Relaxed crystal structures

CdMn2O4 (I41/amd), relaxed in PBE:
{"group": "I4_1/amd", "origin": 2, "cell": {"a": 5.84, "c": 10.102}, "sites": [["Cd", "4a", 0, 0.75, 0.125], ["Mn", "8d", 0, 0, 0.5], ["O", "16h", 0, 0.4649, 0.2647]]}

CdMn2O4 (I41/a), relaxed in PBE:
{"group": "I4_1/a", "origin": 2, "cell": {"a": 6.322, "c": 8.527}, "sites": [["Cd", "4b", 0, 0.25, 0.625], ["Mn", "8c", 0, 0, 0], ["O", "16f", 0.2232, 0.2959, 0.0265]]}

CdNi3O6 (R3), relaxed in PBE:
{"group": "R3", "cell": {"a": 5.041, "c": 13.869}, "sites": [["Cd", "3a", 0, 0, 0.364], ["Ni", "3a", 0, 0, 0.6297], ["Ni", "3a", 0, 0, 0.1525], ["Ni", "3a", 0, 0, 0.8323], ["O", "9b", 0.3186, 0.0007, 0.2326], ["O", "9b", 0.6857, 0.9361, 0.7474]]}

Cd2CrO4 (Fd-3m), relaxed in PBE:
{"group": "Fd-3m", "origin": 2, "cell": {"a": 9.162}, "sites": [["Cr", "8a", 0.125, 0.125, 0.125], ["Cd", "16d", 0.5, 0.5, 0.5], ["O", "32e", 0.234, 0.234, 0.234]]}

CdCr2O5 (C2/c), relaxed in PBE:
{"group": "C2/c", "cell": {"a": 6.721, "b": 8.772, "c": 7.134, "beta": 113.78}, "sites": [["Cd", "4e", 0, 0.1792, 0.25], ["Cr", "4b", 0.5, 0, 0.5], ["Cr", "4e", 0, 0.1765, 0.75], ["O", "4e", 0.5, 0.0706, 0.75], ["O", "8f", 0.1897, 0.0543, 0.9183], ["O", "8f", 0.395, 0.2066, 0.3863]]}

CdCr2O5 (P-1), relaxed in PBE:
{"group": "P-1", "cell": {"a": 5.65, "b": 5.416, "c": 7.095, "alpha": 102.16, "beta": 105.03, "gamma": 106.81}, "sites": [["Cd", "2i", 0.7994, 0.1643, 0.2506], ["Cr", "1h", 0.5, 0.5, 0.5], ["Cr", "1e", 0.5, 0.5, 0], ["Cr", "2i", 0.8226, 0.1832, 0.7438], ["O", "2i", 0.4471, 0.5876, 0.7524], ["O", "2i", 0.138, 0.2199, 0.8897], ["O", "2i", 0.7136, 0.886, 0.5475], ["O", "2i", 0.1704, 0.5566, 0.3691], ["O", "2i", 0.3689, 0.792, 0.0994]]}

CdV2O4 (I41/amd), relaxed in PBE:
{"group": "I4_1/amd", "origin": 2, "cell": {"a": 6.25, "c": 8.473}, "sites": [["Cd", "4a", 0, 0.75, 0.125], ["V", "8d", 0, 0, 0.5], ["O", "16h", 0, 0.0389, 0.2632]]}
